Relaxed structures from a DFT study of cyclo[C(CHCH2)CHCHCHCH] adsorbed on Ni-terminated δ-Ni2Si(100) (axes b < a < c)

They can include metastable forms and reference structures, such as a clean host or a free molecule. Learned potentials proposed many of the starting structures, and made any amorphous part.

A slab (C7H7Ni48Si24), relaxed in rev-vdW-DF2 with the first 32 atoms held:
86
Lattice="10.2355 0 0 -0.551 10.2207 0 0 0 22.5" pbc="T T F"
Ni 0.311 1.679 6
Ni 7.85 4.234 6
Ni 5.154 6.789 6
Ni 2.457 9.344 6
Ni 4.737 0.949 6.646
Ni 2.041 3.504 6.646
Ni 9.58 6.059 6.646
Ni 6.883 8.614 6.646
Si 9.008 0.055 6.872
Si 6.311 2.61 6.872
Si 3.615 5.165 6.872
Si 0.918 7.72 6.872
Si 2.542 1.332 7.232
Si -0.155 3.887 7.232
Si 7.384 6.443 7.232
Si 4.687 8.998 7.232
Ni 8.507 2.226 7.459
Ni 5.81 4.782 7.459
Ni 3.114 7.337 7.459
Ni 0.417 9.892 7.459
Ni 6.777 0.401 8.104
Ni 4.081 2.956 8.104
Ni 1.384 5.511 8.104
Ni 8.923 8.067 8.104
Ni 0.762 2.154 8.508
Ni 8.3 4.709 8.508
Ni 5.604 7.264 8.508
Ni 2.907 9.819 8.508
Ni 9.268 0.329 9.154
Ni 6.571 2.884 9.154
Ni 3.874 5.439 9.154
Ni 1.178 7.994 9.154
Si 4.987 1.229 9.314
Si 9.846 6.32 9.336
Si 7.142 8.882 9.301
Si 2.295 3.78 9.352
Si 8.752 2.489 9.709
Si 6.047 5.02 9.797
Si 3.355 7.582 9.785
Si 0.643 10.135 9.784
Ni 2.765 1.581 9.925
Ni 0.081 4.13 9.949
Ni 7.62 6.68 9.907
Ni 4.941 9.269 9.907
Ni 4.47 3.425 10.525
Ni 1.813 5.952 10.53
Ni 7.231 0.941 10.638
Ni 9.351 8.448 10.569
Ni 2.519 9.386 11.033
Ni 0.241 1.724 11.066
Ni 7.891 4.135 11.108
Ni 5.203 6.848 11.054
Ni 4.723 0.932 11.534
Ni 6.867 8.625 11.523
Ni 2.003 3.46 11.584
Ni 9.523 6.014 11.562
Si 8.976 0.021 11.953
Si 6.263 2.563 12.131
Ni 5.779 4.775 12.216
Si 7.365 6.444 12.226
Ni 3.087 7.302 12.226
Si 0.846 7.626 12.185
Si 4.665 8.982 12.227
Ni 0.413 9.854 12.169
Si 2.528 1.309 12.26
Si -0.19 3.847 12.279
Si 3.535 5.082 12.289
Ni 8.499 2.168 12.695
Ni 4.064 2.907 12.867
Ni 1.332 5.468 12.871
Ni 6.705 0.343 12.993
Ni 8.899 8.053 12.993
C 8.051 2.079 14.749
C 9.189 1.221 14.798
H -0.007 1.543 14.825
C 6.862 1.226 14.881
C 9.044 8.927 14.922
C 8.199 10.087 14.923
H 8.054 3.141 15.001
C 8.57 7.597 14.952
C 6.747 10.096 14.96
H 7.513 7.401 15.144
H -0.122 9.109 15.064
H 5.881 1.596 15.178
H 9.252 6.795 15.238
H 6.134 9.257 15.284

A slab (C7H7Ni48Si24), relaxed in rev-vdW-DF2 with the first 32 atoms held:
86
Lattice="10.2355 0 0 -0.551 10.2207 0 0 0 22.5" pbc="T T F"
Ni 0.311 1.679 6
Ni 7.85 4.234 6
Ni 5.154 6.789 6
Ni 2.457 9.344 6
Ni 4.737 0.949 6.646
Ni 2.041 3.504 6.646
Ni 9.58 6.059 6.646
Ni 6.883 8.614 6.646
Si 9.008 0.055 6.872
Si 6.311 2.61 6.872
Si 3.615 5.165 6.872
Si 0.918 7.72 6.872
Si 2.542 1.332 7.232
Si -0.155 3.887 7.232
Si 7.384 6.443 7.232
Si 4.687 8.998 7.232
Ni 8.507 2.226 7.459
Ni 5.81 4.782 7.459
Ni 3.114 7.337 7.459
Ni 0.417 9.892 7.459
Ni 6.777 0.401 8.104
Ni 4.081 2.956 8.104
Ni 1.384 5.511 8.104
Ni 8.923 8.067 8.104
Ni 0.762 2.154 8.508
Ni 8.3 4.709 8.508
Ni 5.604 7.264 8.508
Ni 2.907 9.819 8.508
Ni 9.268 0.329 9.154
Ni 6.571 2.884 9.154
Ni 3.874 5.439 9.154
Ni 1.178 7.994 9.154
Si 4.997 1.212 9.284
Si 2.286 3.789 9.324
Si 9.832 6.333 9.343
Si 7.149 8.874 9.33
Si 8.747 2.466 9.771
Si 6.04 5.027 9.776
Si 3.343 7.591 9.78
Si 0.648 10.132 9.785
Ni 2.786 1.598 9.857
Ni 0.079 4.14 9.941
Ni 7.618 6.686 9.937
Ni 4.927 9.245 9.912
Ni 1.789 5.989 10.527
Ni 9.358 8.512 10.538
Ni 7.231 0.786 10.576
Ni 4.472 3.426 10.618
Ni 0.379 1.731 11.04
Ni 7.886 4.275 11.05
Ni 5.179 6.803 11.07
Ni 2.51 9.42 11.055
Ni 4.727 0.997 11.517
Ni 2.064 3.487 11.57
Ni 9.559 6.05 11.578
Ni 6.851 8.593 11.564
Si 6.346 2.574 11.856
Si 3.549 5.169 12.049
Si 2.515 1.301 12.124
Ni 8.542 2.195 12.218
Ni 3.077 7.368 12.24
Si 4.686 9.024 12.221
Si 8.391 10.184 12.214
Si -0.152 3.894 12.27
Ni 5.771 4.728 12.289
Si 7.355 6.416 12.262
Si 0.833 7.66 12.31
Ni 0.391 9.87 12.251
Ni 1.37 5.495 12.871
Ni 8.87 8.024 12.895
Ni 6.761 0.409 13.004
Ni 4.011 2.848 13.16
C 6.596 1.385 14.835
H 3.74 0.569 14.915
C 4.015 1.622 14.899
C 5.355 2.138 14.856
C 5.246 3.576 14.862
H 6.088 4.268 14.899
H 7.506 1.979 14.967
C 3.103 2.721 15.029
C 3.866 3.925 15.003
C 6.118 10.206 14.984
H 2.024 2.645 15.147
H 3.474 4.936 15.098
H 5.227 9.628 15.236
H 7.065 9.752 15.28

A slab (C7H7Ni48Si24), relaxed in rev-vdW-DF2 with the first 32 atoms held:
86
Lattice="10.2355 0 0 -0.551 10.2207 0 0 0 22.5" pbc="T T F"
Ni 0.311 1.679 6
Ni 7.85 4.234 6
Ni 5.154 6.789 6
Ni 2.457 9.344 6
Ni 4.737 0.949 6.646
Ni 2.041 3.504 6.646
Ni 9.58 6.059 6.646
Ni 6.883 8.614 6.646
Si 9.008 0.055 6.872
Si 6.311 2.61 6.872
Si 3.615 5.165 6.872
Si 0.918 7.72 6.872
Si 2.542 1.332 7.232
Si -0.155 3.887 7.232
Si 7.384 6.443 7.232
Si 4.687 8.998 7.232
Ni 8.507 2.226 7.459
Ni 5.81 4.782 7.459
Ni 3.114 7.337 7.459
Ni 0.417 9.892 7.459
Ni 6.777 0.401 8.104
Ni 4.081 2.956 8.104
Ni 1.384 5.511 8.104
Ni 8.923 8.067 8.104
Ni 0.762 2.154 8.508
Ni 8.3 4.709 8.508
Ni 5.604 7.264 8.508
Ni 2.907 9.819 8.508
Ni 9.268 0.329 9.154
Ni 6.571 2.884 9.154
Ni 3.874 5.439 9.154
Ni 1.178 7.994 9.154
Si 5.002 1.212 9.302
Si 2.292 3.778 9.301
Si 9.828 6.339 9.339
Si 7.145 8.882 9.347
Si 6.058 5.039 9.714
Si 8.737 2.476 9.798
Si 3.344 7.576 9.781
Si 0.649 10.146 9.783
Ni 2.796 1.605 9.906
Ni 0.07 4.135 9.919
Ni 7.616 6.691 9.945
Ni 4.926 9.232 9.92
Ni 7.224 0.819 10.523
Ni 9.337 8.522 10.529
Ni 4.584 3.438 10.632
Ni 1.745 5.958 10.574
Ni 2.497 9.412 11.034
Ni 0.38 1.736 11.062
Ni 7.759 4.274 11.102
Ni 5.209 6.732 11.06
Ni 4.73 0.931 11.518
Ni 2.06 3.508 11.531
Ni 9.539 6.002 11.568
Ni 6.843 8.58 11.578
Si 3.59 5.141 11.979
Si 6.274 2.556 12.109
Si 2.537 1.31 12.217
Ni 8.509 2.199 12.215
Si -0.14 3.874 12.245
Ni 3.086 7.345 12.16
Si 0.829 7.641 12.185
Ni 0.389 9.863 12.227
Si 7.346 6.408 12.277
Si 4.672 8.99 12.258
Si 8.384 10.196 12.284
Ni 5.754 4.758 12.658
Ni 6.735 0.384 12.865
Ni 8.878 8.019 12.867
Ni 4.05 2.869 12.992
Ni 1.407 5.502 13.011
C 5.462 4.573 14.754
C 4.995 3.186 14.861
C 4.31 5.41 14.917
C 1.319 6.323 14.916
H 4.33 6.498 14.906
C 3.585 3.206 14.998
C 3.158 4.602 15.021
H 6.477 4.87 15.028
C 1.773 5.001 15.026
H 2.02 7.157 14.995
H 5.649 2.345 15.085
H 0.284 6.556 15.172
H 2.964 2.375 15.331
H 1.05 4.217 15.274

A slab (C7H7Ni48Si24), relaxed in rev-vdW-DF2 with the first 32 atoms held:
86
Lattice="10.2355 0 0 -0.551 10.2207 0 0 0 22.5" pbc="T T F"
Ni 0.311 1.679 6
Ni 7.85 4.234 6
Ni 5.154 6.789 6
Ni 2.457 9.344 6
Ni 4.737 0.949 6.646
Ni 2.041 3.504 6.646
Ni 9.58 6.059 6.646
Ni 6.883 8.614 6.646
Si 9.008 0.055 6.872
Si 6.311 2.61 6.872
Si 3.615 5.165 6.872
Si 0.918 7.72 6.872
Si 2.542 1.332 7.232
Si -0.155 3.887 7.232
Si 7.384 6.443 7.232
Si 4.687 8.998 7.232
Ni 8.507 2.226 7.459
Ni 5.81 4.782 7.459
Ni 3.114 7.337 7.459
Ni 0.417 9.892 7.459
Ni 6.777 0.401 8.104
Ni 4.081 2.956 8.104
Ni 1.384 5.511 8.104
Ni 8.923 8.067 8.104
Ni 0.762 2.154 8.508
Ni 8.3 4.709 8.508
Ni 5.604 7.264 8.508
Ni 2.907 9.819 8.508
Ni 9.268 0.329 9.154
Ni 6.571 2.884 9.154
Ni 3.874 5.439 9.154
Ni 1.178 7.994 9.154
Si 5.005 1.21 9.303
Si 2.287 3.776 9.283
Si 9.825 6.337 9.358
Si 7.146 8.88 9.353
Si 6.061 5.045 9.704
Si 8.74 2.478 9.794
Si 3.345 7.584 9.777
Si 0.65 10.143 9.782
Ni 2.804 1.605 9.893
Ni 0.07 4.131 9.929
Ni 4.928 9.237 9.93
Ni 7.619 6.69 9.959
Ni 7.235 0.817 10.52
Ni 9.337 8.522 10.532
Ni 1.733 5.976 10.562
Ni 4.599 3.447 10.659
Ni 2.509 9.438 11.031
Ni 0.403 1.735 11.058
Ni 7.744 4.279 11.103
Ni 5.217 6.742 11.061
Ni 4.738 0.97 11.531
Ni 2.1 3.506 11.516
Ni 9.542 5.985 11.598
Ni 6.85 8.58 11.587
Si 3.603 5.195 11.877
Si 6.316 2.571 12.061
Si 2.519 1.293 12.194
Ni 8.543 2.197 12.201
Ni 3.079 7.384 12.159
Si 0.814 7.621 12.205
Ni 0.393 9.845 12.233
Si -0.098 3.873 12.261
Si 7.338 6.394 12.293
Si 4.684 9.01 12.266
Si 8.393 10.188 12.283
Ni 5.712 4.742 12.69
Ni 6.753 0.403 12.864
Ni 8.871 8.008 12.88
Ni 4.011 2.829 13.047
Ni 1.496 5.49 12.998
C 4.713 5.027 14.625
C 5.763 4.059 14.688
C 3.44 4.325 14.823
H 4.841 6.099 14.77
C 5.136 2.748 14.887
H 6.803 4.268 14.94
C 2.12 4.897 14.923
C 1.835 6.274 14.859
H 2.648 7.005 14.866
C 3.736 2.932 15.046
H 5.686 1.836 15.116
H 0.882 6.64 15.246
H 1.34 4.212 15.268
H 3.021 2.192 15.402

A slab (C7H7Ni48Si24), relaxed in rev-vdW-DF2 with the first 32 atoms held:
86
Lattice="10.2355 0 0 -0.551 10.2207 0 0 0 22.5" pbc="T T F"
Ni 0.311 1.679 6
Ni 7.85 4.234 6
Ni 5.154 6.789 6
Ni 2.457 9.344 6
Ni 4.737 0.949 6.646
Ni 2.041 3.504 6.646
Ni 9.58 6.059 6.646
Ni 6.883 8.614 6.646
Si 9.008 0.055 6.872
Si 6.311 2.61 6.872
Si 3.615 5.165 6.872
Si 0.918 7.72 6.872
Si 2.542 1.332 7.232
Si -0.155 3.887 7.232
Si 7.384 6.443 7.232
Si 4.687 8.998 7.232
Ni 8.507 2.226 7.459
Ni 5.81 4.782 7.459
Ni 3.114 7.337 7.459
Ni 0.417 9.892 7.459
Ni 6.777 0.401 8.104
Ni 4.081 2.956 8.104
Ni 1.384 5.511 8.104
Ni 8.923 8.067 8.104
Ni 0.762 2.154 8.508
Ni 8.3 4.709 8.508
Ni 5.604 7.264 8.508
Ni 2.907 9.819 8.508
Ni 9.268 0.329 9.154
Ni 6.571 2.884 9.154
Ni 3.874 5.439 9.154
Ni 1.178 7.994 9.154
Si 4.996 1.22 9.343
Si 2.309 3.768 9.335
Si 9.836 6.331 9.284
Si 7.135 8.894 9.335
Si 8.731 2.465 9.79
Si 6.04 5.019 9.788
Si 3.342 7.572 9.793
Si 0.639 10.132 9.785
Ni 2.777 1.573 9.93
Ni 0.086 4.133 9.883
Ni 7.619 6.694 9.893
Ni 4.92 9.246 9.926
Ni 7.197 0.847 10.537
Ni 4.509 3.388 10.533
Ni 1.806 5.926 10.58
Ni 9.308 8.517 10.585
Ni 0.352 1.732 11.034
Ni 2.497 9.379 11.045
Ni 7.891 4.276 11.066
Ni 5.193 6.827 11.058
Ni 9.592 6.036 11.499
Ni 4.722 0.927 11.572
Ni 2.012 3.491 11.57
Ni 6.882 8.576 11.567
Si 0.87 7.692 12.05
Ni 8.492 2.194 12.231
Si -0.166 3.883 12.191
Ni 5.78 4.751 12.233
Si 3.54 5.084 12.212
Si 7.389 6.403 12.2
Ni 3.096 7.309 12.248
Ni 0.394 9.896 12.213
Si 2.534 1.326 12.265
Si 6.253 2.537 12.286
Si 4.679 8.979 12.255
Si 8.388 10.191 12.257
Ni 6.743 0.36 12.889
Ni 4.051 2.921 12.886
Ni 1.356 5.543 13.038
Ni 8.928 7.993 12.997
C 2.049 6.012 14.912
C 9.563 7.484 14.926
C 8.159 7.705 14.929
C 0.799 5.364 15.043
C 9.775 6.039 15.039
C 7.515 6.396 15.036
H 2.119 7.096 15.026
C 8.496 5.419 15.13
H 6.439 6.242 15.101
H 8.326 4.343 15.155
H 2.954 5.461 15.171
H 0.078 8.228 15.194
H 7.666 8.643 15.179
H 0.782 4.297 15.286
